Relaxed surfaces of Ag2MgSiTe4 (I-42m)

Miller indices refer to the conventional cell with roughly a = 6.3 Å, c = 12.6 Å. A slab's termination, or an adsorbate's site, needn't be the most stable one. Unless it was free, the lattice is the bulk crystal's, which may come from another functional.

A (001) slab (4 Ag, 2 Mg, 2 Si and 8 Te atoms), relaxed in r2SCAN:
16
Lattice="6.2936 0 0 0 6.2936 0 0 0 27.0501" pbc="T T F"
Ag 0 3.147 8.487
Te 1.987 1.498 8.805
Te 4.307 4.796 8.805
Mg 0 0 10.305
Si 3.147 3.147 10.378
Te 4.676 1.779 11.883
Te 1.618 4.515 11.883
Ag 3.147 0 13.32
Ag 0 3.147 13.73
Te 1.529 1.368 15.167
Te 4.765 4.926 15.167
Si 0 0 16.672
Mg 3.147 3.147 16.745
Te 5.133 1.649 18.245
Te 1.16 4.644 18.245
Ag 3.147 0 18.563

A (001) slab (4 Ag, 2 Mg, 2 Si and 8 Te atoms), relaxed in r2SCAN with the first 8 atoms held:
16
Lattice="6.2936 0 0 0 6.2936 0 0 0 25.4004" pbc="T T F"
Te 4.851 1.442 10.226
Te 1.442 4.851 10.226
Ag 3.147 0 11.875
Ag 0 3.147 11.875
Te 1.704 1.704 13.525
Te 4.589 4.589 13.525
Mg 0 0 15.038
Si 3.147 3.147 15.038
Te 1.411 1.411 7.165
Te 4.882 4.882 7.165
Mg 3.147 3.147 8.611
Si 0 0 8.657
Te 4.649 1.644 16.652
Te 1.644 4.649 16.652
Ag 3.147 0 17.984
Ag 0 3.147 17.984

A (101) slab (12 Ag, 6 Mg, 6 Si and 24 Te atoms), relaxed in r2SCAN with the first 26 atoms held:
48
Lattice="7.7338 0 0 -2.6121 11.4981 0 0 0 31.3043" pbc="T T F"
Ag 3.867 5.167 11.426
Ag -1.306 10.916 11.426
Te 1.237 4.473 11.983
Te 3.798 10.222 11.983
Mg 5.173 1.141 12.835
Mg 0 6.89 12.835
Te 2.549 0.444 13.687
Te 5.109 6.193 13.687
Ag 1.306 2.863 14.243
Ag 3.867 8.612 14.243
Te 6.41 2.455 15.035
Te 1.237 8.205 15.035
Si 5.173 4.586 15.652
Si 0 10.335 15.652
Te 2.762 4.081 16.27
Te 5.323 9.83 16.27
Ag 6.479 0.559 17.061
Ag 1.306 6.308 17.061
Te 6.41 5.613 17.617
Te 1.237 11.362 17.617
Mg 2.612 2.281 18.47
Mg 5.173 8.03 18.47
Te -0.012 1.584 19.322
Te 2.549 7.333 19.322
Ag 6.479 4.004 19.878
Ag 1.306 9.753 19.878
Te -0.024 4.874 7.876
Te 2.49 10.36 7.909
Ag 4.055 1.105 9.045
Ag -1.365 6.84 9.167
Te 3.667 6.871 9.244
Te 1.365 1.402 9.264
Mg 6.678 0.305 9.607
Si 0.148 3.565 9.885
Si 2.532 8.936 10
Te 5.433 2.866 10.639
Te 0.089 8.633 10.667
Te 3.844 3.569 20.594
Te -1.457 9.369 20.666
Si 2.475 5.597 21.306
Si 7.64 0.13 21.402
Mg 3.631 8.669 21.724
Te 2.583 11.167 21.979
Te 0.193 4.994 22.058
Ag 6.107 6.976 22.094
Ag 3.055 1.601 22.238
Te 3.663 6.493 23.338
Te 0.891 0.784 23.519

A (102) slab (10 Ag, 5 Mg, 5 Si and 20 Te atoms), relaxed in r2SCAN:
40
Lattice="6.2936 0 0 0 17.8455 0 0 0 23.6051" pbc="T T F"
Te 4.707 8.946 6.661
Te 4.519 17.646 7.067
Te 4.69 13.611 7.342
Te 4.989 4.481 7.443
Ag 3.616 2.188 8.049
Mg 3.575 6.886 7.964
Ag 3.7 11.072 7.95
Si 3.556 15.654 8.086
Ag 5.694 9.043 9.186
Ag 5.906 0.168 9.442
Te 1.565 15.8 9.523
Te 1.358 2.359 9.578
Si 0.001 4.52 9.575
Te 1.23 6.738 9.575
Te 1.578 11.01 9.703
Mg 0.023 13.32 9.668
Te 4.753 4.589 11.637
Ag 3.021 6.812 11.666
Te 4.519 9.141 11.736
Mg 3.107 2.264 11.803
Si 2.989 11.187 11.803
Te 4.519 13.233 11.869
Ag 3.021 15.562 11.939
Te 4.753 17.784 11.969
Mg 0.023 9.053 13.937
Te 1.578 11.364 13.902
Si 0.001 0.008 14.03
Te 1.358 2.17 14.027
Te 1.23 15.636 14.03
Te 1.565 6.573 14.082
Ag 5.906 4.36 14.163
Ag 5.694 13.331 14.419
Si 3.556 6.72 15.519
Ag 3.616 2.34 15.556
Mg 3.575 15.488 15.641
Ag 3.7 11.301 15.655
Te 4.989 0.047 16.162
Te 4.69 8.763 16.263
Te 4.519 4.727 16.538
Te 4.707 13.427 16.945
